Relaxed structures from a DFT study of C on Si's site near the interface of SiO2 on the polar faces of 4H-SiC

They can include metastable forms and reference structures, such as a clean host or a free molecule. Learned potentials proposed many of the starting structures, and made any amorphous part.

A periodic cell (C92H8O63Si119, charge -2), relaxed in r2SCAN:
282
Lattice="11.0972 0 0 -0.4268 11.089 0 -0.8096 0.6209 25.9901" pbc="T T T"
C 4.026 4.629 0.512
C 3.137 7.603 0.635
C 4.911 1.613 0.657
C 0.932 5.283 0.668
C 6.125 6.855 0.725
C 8.247 9.029 0.718
C 10.821 0.11 0.772
C 7.913 1.035 0.767
C 1.858 2.373 0.763
C 9.963 3.05 0.784
C 9.147 6.063 0.814
C 0.156 8.283 0.809
C 2.293 10.547 0.762
C 6.968 3.914 0.863
C 5.27 9.759 0.857
Si 3.602 2.897 1.244
Si 2.687 5.827 1.192
Si 6.997 10.305 1.318
Si 1.438 0.655 1.385
Si 6.558 2.184 1.386
Si 0.571 3.58 1.38
Si 8.692 4.327 1.428
Si 5.656 5.163 1.399
Si -0.245 6.564 1.431
Si 7.83 7.317 1.37
Si 4.827 8.012 1.431
Si 1.877 8.797 1.354
Si 9.96 9.492 1.391
Si 4.013 11.014 1.382
Si 9.595 1.365 1.505
C 2.553 5.774 3.004
C 3.601 2.885 3.163
C 7.894 7.342 3.228
C 1.89 8.787 3.234
C 7.016 10.307 3.222
C 1.456 0.657 3.264
C 9.572 1.383 3.34
C 6.553 2.187 3.267
C 0.573 3.574 3.258
C 8.706 4.375 3.291
C 5.646 5.261 3.301
C -0.267 6.576 3.288
C 4.887 7.91 3.32
C 9.99 9.527 3.269
C 4.028 10.988 3.26
Si 2.314 4.156 3.752
Si 1.506 7.015 3.783
Si 6.159 0.431 3.866
Si 3.181 1.164 3.85
Si 0.187 1.886 3.91
Si 8.277 2.655 3.892
Si 5.261 3.47 3.854
Si 10.425 4.842 3.876
Si 7.37 5.673 3.893
Si 9.572 7.805 3.879
Si 6.568 8.489 3.877
Si 3.613 9.213 3.873
Si 0.618 10.011 3.873
Si 8.705 10.747 3.899
C 5.167 6.551 4.108
C 4.609 6.388 5.579
C 2.36 4.128 5.694
C 1.513 7.072 5.709
C 6.177 0.424 5.767
C 3.194 1.174 5.761
C 0.211 1.899 5.794
C 8.305 2.637 5.782
C 5.321 3.399 5.76
C 10.463 4.85 5.769
C 7.49 5.6 5.777
C 9.604 7.813 5.775
C 6.629 8.59 5.769
C 3.625 9.294 5.773
C 0.635 10.029 5.776
C 8.74 10.765 5.789
Si 2.839 5.863 6.238
Si -0.185 6.58 6.344
Si 1.492 0.67 6.39
Si 9.592 1.404 6.38
Si 6.59 2.15 6.369
Si 3.62 2.907 6.361
Si 0.669 3.64 6.353
Si 8.756 4.367 6.369
Si 5.776 5.135 6.355
Si 7.887 7.335 6.37
Si 4.934 8.072 6.365
Si 1.923 8.785 6.365
Si 10.025 9.534 6.39
Si 7.034 10.292 6.396
Si 4.045 11.022 6.378
C 0.669 3.635 8.25
C 2.807 5.855 8.221
C -0.187 6.588 8.24
C 1.496 0.675 8.293
C 9.596 1.401 8.265
C 6.598 2.137 8.266
C 3.629 2.893 8.28
C 8.756 4.362 8.262
C 5.751 5.122 8.251
C 7.889 7.341 8.256
C 4.911 8.071 8.274
C 1.924 8.799 8.275
C 10.03 9.543 8.288
C 7.035 10.294 8.301
C 4.05 11.026 8.29
Si 10.065 3.117 8.845
Si 7.014 3.867 8.835
Si 9.19 6.12 8.824
Si 7.892 0.93 8.914
Si 4.897 1.66 8.927
Si 1.93 2.409 8.911
Si 4.054 4.621 8.892
Si 1.095 5.359 8.868
Si 6.187 6.839 8.887
Si 3.211 7.566 8.891
Si 0.219 8.305 8.89
Si 8.316 9.056 8.904
Si 5.327 9.792 8.916
Si 2.348 10.525 8.904
Si -0.646 11.273 8.903
C 10.074 3.102 10.717
C 7.004 3.856 10.696
C 9.185 6.125 10.682
C 7.897 0.932 10.836
C 1.927 2.414 10.831
C 4.056 4.617 10.82
C 1.078 5.351 10.806
C 6.186 6.837 10.795
C 3.211 7.572 10.818
C 0.212 8.302 10.794
C 8.315 9.054 10.809
C 5.328 9.791 10.833
C 2.344 10.529 10.806
C -0.65 11.28 10.806
C 4.897 1.657 10.871
Si 8.753 4.361 11.103
Si 1.491 0.681 11.408
Si 6.623 2.172 11.45
Si 0.627 3.631 11.445
Si 5.788 5.099 11.387
Si 2.784 5.85 11.445
Si -0.233 6.566 11.389
Si 7.903 7.305 11.389
Si 1.916 8.803 11.413
Si 10.033 9.548 11.397
Si 7.038 10.287 11.443
Si 9.607 1.433 11.451
Si 3.619 2.909 11.491
Si 4.918 8.066 11.458
Si 4.038 11.005 11.475
C 8.756 4.343 12.832
C 1.493 0.682 13.274
C 5.831 5.085 13.28
C -0.265 6.538 13.302
C 7.919 7.276 13.295
C 1.896 8.801 13.297
C 10.034 9.563 13.276
C 7.037 10.285 13.34
C 9.601 1.458 13.443
C 6.635 2.181 13.395
C 0.583 3.632 13.414
C 2.8 5.863 13.364
C 4.934 8.059 13.415
C 4.034 10.986 13.408
C 3.599 2.926 13.469
Si 7.653 5.443 13.805
Si 8.373 2.884 13.889
Si 10.214 4.798 13.855
Si 4.568 6.303 13.927
Si 1.439 7.077 13.897
Si 9.615 7.818 13.852
Si 0.635 10.049 13.889
Si 8.746 10.782 13.938
Si 6.183 0.432 13.968
Si 3.179 1.153 13.967
Si 0.242 1.88 13.996
Si 5.363 3.417 13.967
Si 2.264 4.2 14.043
Si 6.677 8.53 13.968
Si 3.572 9.221 14.034
C 8.738 4.412 15.158
H 1.279 7.152 15.345
O 9.556 7.949 15.489
O 0.687 10.215 15.542
O 6.061 0.435 15.589
O 2.971 1.033 15.605
O 5.519 3.625 15.607
O 4.796 6.166 15.565
O 7.002 8.566 15.608
O 8.75 10.522 15.576
O 0.442 1.664 15.666
O 2.008 4.481 15.668
O 3.337 8.948 15.66
Si 8.501 9.009 16.136
Si 1.544 0.549 16.228
H 8.718 4.453 16.245
Si 5.192 4.915 16.527
Si 6.216 0.747 17.149
H 10.389 1.738 17.094
Si 2.406 5.13 17.105
O 2.447 6.747 17.107
Si 3.082 8.245 17.113
O 7.439 1.785 17.325
O 3.888 4.57 17.422
O 6.28 5.282 17.662
O 8.763 8.952 17.707
O 4.877 1.45 17.752
O 4.544 8.174 17.79
O 1.228 11.5 17.832
O 6.079 10.405 17.87
O 10.005 1.518 17.955
O 2.092 9.101 18.071
O 1.505 4.581 18.332
Si 8.598 2.142 18.396
O 8.719 3.765 18.527
Si 5.578 9.065 18.64
O 8.947 6.471 18.701
Si 8.394 7.98 18.94
Si 1.476 10.32 18.948
O 6.781 8.063 19.044
Si 4.551 2.209 19.153
O 2.992 2.607 19.288
Si 5.883 5.032 19.256
O 5.494 3.475 19.411
Si 8.702 5.068 19.494
Si 1.877 3.708 19.666
H 4.83 5.924 19.729
O 0.062 10.009 19.656
O 8.148 1.436 19.78
O 4.847 9.55 19.979
O 7.225 5.227 20.14
O 0.52 2.993 20.188
O 2.505 10.664 20.171
O 4.964 1.155 20.294
O 9.05 8.576 20.273
O 9.8 4.857 20.649
Si 4.056 10.757 20.686
Si 10.091 9.679 20.831
O 2.419 4.656 20.888
Si 8.652 1.15 21.29
Si -0.519 3.587 21.302
O 9.241 10.972 21.303
O 9.517 2.459 21.715
O 1.008 6.674 21.772
O -0.239 9.008 22.081
O 7.331 0.917 22.208
Si 1.64 5.24 22.205
O 4.519 10.652 22.227
O 0.408 4.187 22.5
Si 0.153 7.612 22.789
Si 5.603 11.525 23.091
O 9.895 6.791 23.185
O 2.525 5.503 23.519
O 5.181 1.585 23.797
O 8.744 4.442 24.073
O 1.105 7.887 24.065
O 4.081 3.694 24.235
O 9.681 2.023 24.32
O 5.055 5.99 24.322
O 3.896 8.172 24.274
O 6.622 8.265 24.298
O 2.324 10.091 24.324
O 8.673 10.375 24.34
O 6.132 10.671 24.332
O -0.035 11.269 24.336
O 2.611 1.561 24.366
Si 9.504 5.859 24.458
Si 3.662 5.17 24.652
Si 4.056 2.199 24.771
Si 2.405 8.542 24.8
Si 5.277 7.51 24.86
Si 7.281 9.675 24.87
Si 1.469 11.31 24.918
Si 9.593 11.631 24.908
Si 8.724 3.124 25.061
O -0.182 5.615 25.233
O 7.365 2.156 25.344
O 8.473 6.744 25.344
H 0.972 3.006 25.657
H -0.671 8.863 25.704
H 6.156 4.571 25.758
H 4.425 10.33 25.754

A periodic cell (C92H8O63Si119, charge -2), relaxed in r2SCAN:
282
Lattice="11.0972 0 0 -0.4268 11.089 0 -0.8096 0.6209 25.9901" pbc="T T T"
C 4.057 4.618 0.447
C 4.933 1.631 0.643
C 6.195 6.87 0.633
C 3.161 7.638 0.572
C 7.952 1.044 0.747
C 0.997 5.308 0.706
C 8.281 9.03 0.694
C 2.318 10.562 0.748
C 10.85 0.117 0.763
C 1.885 2.384 0.758
C 10.011 3.062 0.789
C 7.014 3.912 0.765
C 9.196 6.072 0.818
C 0.186 8.293 0.797
C 5.295 9.787 0.769
Si 3.629 2.907 1.221
Si 2.812 5.869 1.158
Si 6.59 2.201 1.347
Si 5.684 5.188 1.29
Si 7.855 7.319 1.34
Si 4.865 8.004 1.324
Si 1.907 8.811 1.327
Si 7.012 10.309 1.268
Si 1.464 0.665 1.378
Si 0.616 3.598 1.379
Si 8.713 4.33 1.389
Si -0.201 6.58 1.429
Si 9.985 9.499 1.375
Si 4.045 11.022 1.356
Si 9.627 1.373 1.497
C 4.449 6.338 2.981
C 2.914 5.887 3.079
C 6.573 2.189 3.236
C 3.622 2.894 3.157
C 5.602 5.229 3.156
C 7.88 7.318 3.228
C 4.838 7.897 3.18
C 1.914 8.797 3.223
C 7.005 10.289 3.19
C 4.042 10.994 3.237
C 1.472 0.667 3.258
C 9.596 1.394 3.333
C 0.64 3.64 3.258
C 8.698 4.376 3.264
C -0.175 6.567 3.284
C 10.002 9.52 3.256
Si 5.281 3.469 3.843
Si 2.398 4.181 3.82
Si 6.535 8.505 3.835
Si 6.16 0.436 3.852
Si 3.197 1.166 3.85
Si 0.222 1.911 3.912
Si 8.282 2.649 3.885
Si 10.439 4.856 3.883
Si 7.353 5.621 3.855
Si 1.584 7.05 3.851
Si 9.596 7.793 3.881
Si 3.633 9.218 3.862
Si 0.63 10.017 3.875
Si 8.712 10.74 3.891
C 2.352 4.133 5.741
C 6.586 8.559 5.744
C 6.17 0.421 5.753
C 3.189 1.172 5.76
C 0.204 1.902 5.793
C 8.295 2.636 5.772
C 5.31 3.393 5.753
C 10.442 4.851 5.77
C 7.434 5.6 5.756
C 1.505 7.072 5.756
C 9.588 7.804 5.771
C 3.613 9.294 5.767
C 0.625 10.028 5.776
C 8.723 10.754 5.778
C 4.461 6.348 5.901
Si 1.487 0.669 6.394
Si 9.578 1.399 6.376
Si 6.576 2.149 6.37
Si 3.617 2.903 6.38
Si 0.653 3.639 6.372
Si 8.719 4.372 6.366
Si 5.694 5.151 6.37
Si 2.819 5.862 6.384
Si -0.202 6.58 6.364
Si 7.857 7.325 6.359
Si 4.875 8.016 6.378
Si 1.919 8.789 6.385
Si 10.012 9.529 6.39
Si 7.008 10.268 6.385
Si 4.038 11.014 6.38
C 7.863 7.334 8.25
C 1.481 0.672 8.296
C 9.579 1.394 8.26
C 6.584 2.129 8.268
C 3.615 2.889 8.296
C 0.644 3.63 8.265
C 8.733 4.358 8.259
C 5.745 5.099 8.287
C 2.741 5.838 8.32
C -0.213 6.582 8.256
C 4.894 8.088 8.309
C 1.909 8.798 8.291
C 10.012 9.536 8.287
C 7.015 10.283 8.293
C 4.037 11.024 8.294
Si 10.041 3.111 8.848
Si 9.162 6.116 8.829
Si 7.874 0.919 8.91
Si 4.883 1.656 8.935
Si 1.913 2.406 8.921
Si 6.995 3.859 8.853
Si 4.037 4.618 8.922
Si 1.054 5.349 8.921
Si 6.158 6.831 8.895
Si 3.196 7.563 8.921
Si 0.201 8.3 8.9
Si 8.295 9.046 8.902
Si 5.31 9.787 8.933
Si 2.335 10.523 8.914
Si -0.662 11.267 8.904
C 10.051 3.095 10.722
C 6.991 3.843 10.715
C 9.16 6.12 10.69
C 7.88 0.923 10.836
C 1.907 2.411 10.842
C 4.038 4.61 10.846
C 1.044 5.342 10.844
C 6.168 6.831 10.808
C 3.192 7.571 10.843
C 0.193 8.296 10.804
C 8.296 9.047 10.81
C 2.328 10.527 10.815
C -0.666 11.275 10.808
C 4.882 1.653 10.881
C 5.312 9.794 10.85
Si 8.734 4.354 11.116
Si 1.473 0.677 11.415
Si 5.773 5.092 11.4
Si -0.26 6.561 11.408
Si 7.881 7.3 11.398
Si 1.897 8.8 11.426
Si 10.013 9.543 11.403
Si 7.022 10.282 11.45
Si 9.588 1.426 11.454
Si 6.608 2.163 11.46
Si 3.602 2.904 11.504
Si 0.602 3.622 11.463
Si 2.762 5.845 11.462
Si 4.902 8.064 11.47
Si 4.023 11.002 11.487
C 8.743 4.341 12.845
C 1.476 0.678 13.282
C 5.816 5.08 13.293
C -0.286 6.537 13.321
C 7.901 7.273 13.306
C 1.877 8.799 13.31
C 10.015 9.56 13.283
C 7.022 10.28 13.348
C 9.584 1.453 13.447
C 6.62 2.175 13.405
C 0.565 3.625 13.429
C 2.782 5.86 13.38
C 4.918 8.056 13.428
C 4.017 10.982 13.418
C 3.582 2.92 13.48
Si 7.637 5.44 13.816
Si 8.357 2.88 13.897
Si 10.197 4.795 13.871
Si 4.552 6.299 13.937
Si 1.42 7.074 13.911
Si 9.596 7.817 13.866
Si 0.617 10.046 13.899
Si 8.729 10.78 13.945
Si 6.168 0.426 13.975
Si 3.162 1.148 13.975
Si 0.224 1.875 14.005
Si 5.347 3.411 13.977
Si 6.66 8.528 13.978
Si 3.555 9.218 14.043
Si 2.248 4.194 14.051
C 8.72 4.407 15.17
H 1.261 7.152 15.359
O 9.539 7.952 15.502
O 6.051 0.42 15.597
O 2.957 1.029 15.613
O 5.502 3.618 15.618
O 4.781 6.162 15.576
O 6.985 8.568 15.62
O 0.669 10.211 15.552
O 8.734 10.525 15.585
O 0.426 1.659 15.675
O 1.995 4.475 15.676
O 3.321 8.946 15.669
Si 8.484 9.013 16.145
Si 1.53 0.545 16.234
H 8.699 4.447 16.256
Si 5.178 4.91 16.536
H 10.387 1.737 17.083
Si 2.393 5.127 17.109
O 2.434 6.745 17.119
Si 3.074 8.241 17.119
Si 6.212 0.743 17.153
O 7.436 1.782 17.322
O 3.874 4.569 17.435
O 6.267 5.276 17.671
O 8.745 8.96 17.717
O 4.875 1.453 17.751
O 4.539 8.167 17.79
O 1.223 11.501 17.838
O 10.005 1.527 17.949
O 6.07 10.405 17.885
O 2.092 9.101 18.082
O 1.484 4.57 18.327
Si 8.597 2.147 18.387
O 8.713 3.77 18.521
Si 5.566 9.061 18.645
O 8.935 6.476 18.704
Si 8.38 7.984 18.947
Si 1.471 10.321 18.95
O 6.768 8.062 19.057
Si 4.542 2.206 19.151
O 2.978 2.59 19.276
Si 5.872 5.03 19.265
O 5.475 3.475 19.425
Si 8.694 5.07 19.49
O 0.049 10.009 19.64
Si 1.867 3.693 19.653
H 4.825 5.927 19.741
O 8.151 1.444 19.774
O 4.824 9.54 19.981
O 7.219 5.221 20.144
O 0.512 2.985 20.189
O 2.489 10.664 20.185
O 4.954 1.15 20.292
O 9.037 8.581 20.281
O 9.796 4.862 20.642
Si 4.045 10.754 20.688
Si 10.085 9.686 20.82
O 2.425 4.643 20.865
Si 8.656 1.159 21.282
Si -0.523 3.595 21.299
O 9.246 10.983 21.298
O 9.511 2.47 21.719
O 1.031 6.68 21.729
O -0.228 9.018 22.061
O 7.334 0.925 22.196
Si 1.65 5.243 22.172
O 4.524 10.653 22.226
O 0.412 4.204 22.487
Si 0.194 7.626 22.753
Si 5.618 11.518 23.083
O 9.957 6.797 23.19
O 2.545 5.502 23.48
O 5.206 1.565 23.818
O 1.168 7.913 24.005
O 8.827 4.464 24.091
O 4.133 3.698 24.185
O 5.076 6.008 24.25
O 3.951 8.211 24.226
O 6.692 8.265 24.218
O 9.754 2.045 24.316
O 2.367 10.131 24.289
O 8.713 10.39 24.322
O 6.173 10.662 24.31
O -0.004 11.266 24.324
O 2.621 1.596 24.359
Si 9.585 5.881 24.474
Si 3.696 5.171 24.593
Si 2.455 8.579 24.744
Si 4.076 2.215 24.757
Si 5.336 7.525 24.783
Si 7.327 9.669 24.836
Si 1.499 11.33 24.902
Si 9.63 11.641 24.896
Si 8.789 3.134 25.06
O 7.441 2.144 25.327
O -0.092 5.668 25.258
O 8.547 6.771 25.351
H 0.989 3.017 25.654
H 6.249 4.512 25.66
H -0.646 8.867 25.692
H 4.453 10.432 25.667

A periodic cell (C92H8O63Si119, charge -1, net moment 1 μB), relaxed in r2SCAN:
282
Lattice="11.0972 0 0 -0.4268 11.089 0 -0.8096 0.6209 25.9901" pbc="T T T"
C 4.033 4.631 0.521
C 3.144 7.605 0.642
C 4.913 1.612 0.657
C 0.935 5.285 0.672
C 6.133 6.857 0.723
C 8.252 9.028 0.717
C 10.825 0.111 0.768
C 7.918 1.04 0.758
C 1.862 2.375 0.76
C 9.969 3.05 0.78
C 9.153 6.065 0.814
C 0.162 8.284 0.807
C 2.296 10.549 0.761
C 6.969 3.916 0.866
C 5.272 9.758 0.859
Si 3.606 2.894 1.241
Si 2.691 5.828 1.192
Si 7.002 10.31 1.296
Si 1.442 0.656 1.381
Si 6.559 2.183 1.38
Si 0.575 3.579 1.375
Si 8.701 4.324 1.409
Si 5.661 5.171 1.39
Si -0.241 6.568 1.428
Si 7.832 7.319 1.367
Si 4.836 8.009 1.422
Si 1.88 8.801 1.351
Si 9.967 9.495 1.384
Si 4.013 11.016 1.379
Si 9.602 1.364 1.497
C 2.572 5.781 3.02
C 3.608 2.89 3.162
C 7.877 7.335 3.244
C 1.898 8.787 3.232
C 7.017 10.318 3.209
C 1.459 0.659 3.261
C 9.575 1.383 3.333
C 6.556 2.19 3.263
C 0.578 3.577 3.254
C 8.715 4.362 3.276
C 5.643 5.284 3.323
C -0.264 6.576 3.285
C 4.894 7.889 3.337
C 9.993 9.525 3.264
C 4.031 10.988 3.258
Si 2.316 4.151 3.762
Si 1.504 7.021 3.792
Si 6.153 0.44 3.87
Si 3.182 1.165 3.854
Si 0.191 1.886 3.911
Si 8.28 2.642 3.894
Si 5.263 3.46 3.867
Si 10.436 4.843 3.879
Si 7.434 5.624 3.876
Si 9.577 7.806 3.885
Si 6.594 8.56 3.859
Si 3.609 9.223 3.885
Si 0.623 10.013 3.875
Si 8.717 10.75 3.9
C 4.885 6.473 4.027
C 4.571 6.377 5.567
C 2.357 4.127 5.698
C 1.51 7.072 5.712
C 6.176 0.422 5.764
C 3.192 1.173 5.76
C 0.209 1.898 5.792
C 8.304 2.637 5.778
C 5.318 3.393 5.761
C 10.459 4.85 5.766
C 7.481 5.603 5.763
C 9.602 7.813 5.773
C 6.624 8.584 5.754
C 3.62 9.298 5.774
C 0.634 10.029 5.774
C 8.737 10.763 5.785
Si 5.766 5.127 6.345
Si 2.818 5.857 6.264
Si 1.49 0.669 6.395
Si 9.591 1.403 6.384
Si 6.59 2.146 6.377
Si 3.615 2.903 6.371
Si 0.663 3.636 6.359
Si 8.752 4.366 6.372
Si -0.189 6.58 6.351
Si 7.889 7.336 6.371
Si 4.923 8.074 6.356
Si 1.918 8.787 6.374
Si 10.024 9.535 6.395
Si 7.032 10.29 6.399
Si 4.042 11.025 6.386
C 0.665 3.634 8.249
C 5.745 5.125 8.237
C 2.803 5.854 8.221
C -0.191 6.588 8.238
C 7.884 7.34 8.249
C 1.493 0.675 8.292
C 9.593 1.4 8.263
C 6.595 2.135 8.265
C 3.626 2.892 8.28
C 8.751 4.363 8.255
C 4.908 8.066 8.26
C 1.921 8.799 8.275
C 10.027 9.542 8.286
C 7.031 10.29 8.295
C 4.048 11.025 8.289
Si 10.061 3.116 8.848
Si 7.009 3.867 8.833
Si 9.187 6.12 8.825
Si 7.889 0.928 8.917
Si 4.895 1.659 8.933
Si 1.926 2.407 8.916
Si 4.051 4.619 8.895
Si 1.088 5.357 8.875
Si 6.184 6.838 8.886
Si 3.208 7.567 8.895
Si 0.215 8.305 8.895
Si 8.314 9.055 8.906
Si 5.324 9.79 8.916
Si 2.345 10.525 8.91
Si -0.649 11.273 8.907
C 10.07 3.102 10.715
C 7 3.857 10.69
C 9.181 6.125 10.679
C 7.894 0.931 10.833
C 1.923 2.414 10.83
C 4.054 4.617 10.817
C 1.076 5.351 10.805
C 6.183 6.836 10.789
C 3.209 7.572 10.814
C 0.209 8.302 10.792
C 8.312 9.053 10.806
C 5.325 9.789 10.828
C 2.341 10.529 10.805
C -0.652 11.28 10.804
C 4.895 1.657 10.87
Si 8.749 4.361 11.104
Si 1.488 0.681 11.411
Si 0.624 3.63 11.449
Si 5.785 5.099 11.389
Si 2.782 5.849 11.448
Si -0.236 6.566 11.392
Si 7.899 7.305 11.391
Si 1.913 8.803 11.416
Si 10.03 9.549 11.4
Si 7.035 10.286 11.444
Si 9.604 1.433 11.455
Si 6.62 2.171 11.452
Si 3.616 2.909 11.495
Si 4.916 8.065 11.461
Si 4.036 11.003 11.478
C 8.752 4.343 12.831
C 1.491 0.682 13.273
C 5.829 5.085 13.276
C -0.268 6.537 13.301
C 7.916 7.275 13.292
C 1.894 8.8 13.296
C 10.032 9.563 13.274
C 7.034 10.285 13.338
C 9.599 1.457 13.441
C 6.633 2.181 13.391
C 0.581 3.632 13.413
C 2.798 5.863 13.363
C 4.933 8.059 13.412
C 4.033 10.985 13.406
C 3.597 2.926 13.467
Si 7.65 5.443 13.805
Si 8.37 2.884 13.889
Si 10.21 4.798 13.856
Si 4.567 6.302 13.928
Si 1.436 7.077 13.899
Si 9.612 7.818 13.853
Si 0.633 10.049 13.891
Si 8.744 10.782 13.939
Si 6.181 0.432 13.97
Si 3.177 1.152 13.968
Si 0.24 1.879 13.999
Si 5.361 3.417 13.967
Si 2.261 4.2 14.046
Si 6.676 8.53 13.97
Si 3.57 9.22 14.037
C 8.734 4.412 15.157
H 1.276 7.152 15.346
O 9.554 7.949 15.488
O 0.687 10.216 15.541
O 6.061 0.438 15.589
O 2.971 1.033 15.604
O 5.521 3.625 15.604
O 4.799 6.165 15.563
O 7.001 8.566 15.607
O 8.748 10.522 15.575
O 0.441 1.664 15.665
O 2.005 4.482 15.668
O 3.337 8.945 15.659
Si 8.5 9.009 16.139
Si 1.544 0.549 16.23
H 8.715 4.453 16.244
Si 5.194 4.914 16.528
H 10.393 1.74 17.104
Si 2.407 5.13 17.107
O 2.449 6.747 17.105
Si 3.085 8.245 17.116
Si 6.219 0.746 17.151
O 7.442 1.786 17.325
O 3.889 4.568 17.42
O 6.282 5.281 17.661
O 8.766 8.954 17.708
O 4.88 1.446 17.758
O 4.547 8.174 17.79
O 1.231 11.503 17.833
O 6.084 10.402 17.867
O 10.006 1.514 17.962
O 2.095 9.103 18.07
O 1.509 4.581 18.338
Si 8.6 2.143 18.397
O 8.724 3.765 18.527
Si 5.584 9.063 18.639
O 8.954 6.473 18.701
Si 8.398 7.981 18.942
Si 1.481 10.322 18.948
O 6.786 8.062 19.045
Si 4.558 2.209 19.157
O 2.998 2.607 19.295
Si 5.887 5.033 19.256
O 5.499 3.475 19.413
Si 8.706 5.07 19.492
Si 1.883 3.707 19.67
H 4.833 5.924 19.729
O 0.068 10.013 19.657
O 8.146 1.439 19.784
O 4.856 9.551 19.98
O 7.23 5.229 20.14
O 0.526 2.993 20.195
O 2.51 10.664 20.172
O 4.97 1.157 20.304
O 9.055 8.577 20.276
O 9.802 4.86 20.651
Si 4.062 10.757 20.683
Si -1.003 9.683 20.828
O 2.423 4.655 20.896
Si 8.657 1.152 21.289
Si -0.518 3.59 21.302
O 9.245 10.975 21.308
O 9.518 2.462 21.721
O 1.021 6.681 21.78
O -0.234 9.017 22.085
O 7.34 0.915 22.218
Si 1.64 5.24 22.206
O 4.523 10.647 22.23
O 0.405 4.195 22.506
Si 0.161 7.621 22.786
Si 5.608 11.52 23.086
O 9.905 6.8 23.19
O 2.522 5.501 23.53
O 5.188 1.577 23.804
O 8.749 4.451 24.079
O 1.106 7.894 24.074
O 4.093 3.695 24.245
O 9.688 2.024 24.321
O 5.062 5.987 24.328
O 3.903 8.171 24.28
O 6.632 8.26 24.297
O 2.339 10.096 24.332
O 8.68 10.372 24.342
O 6.135 10.671 24.339
O -0.03 11.265 24.336
O 2.611 1.568 24.369
Si 9.515 5.867 24.455
Si 3.665 5.171 24.647
Si 4.06 2.196 24.765
Si 2.41 8.545 24.796
Si 5.286 7.51 24.851
Si 7.287 9.674 24.861
Si 1.474 11.312 24.913
Si 9.599 11.63 24.9
Si 8.73 3.126 25.052
O -0.173 5.62 25.241
O 7.367 2.163 25.343
O 8.485 6.753 25.348
H 0.978 3.007 25.654
H -0.663 8.863 25.701
H 6.147 4.576 25.761
H 4.42 10.322 25.756
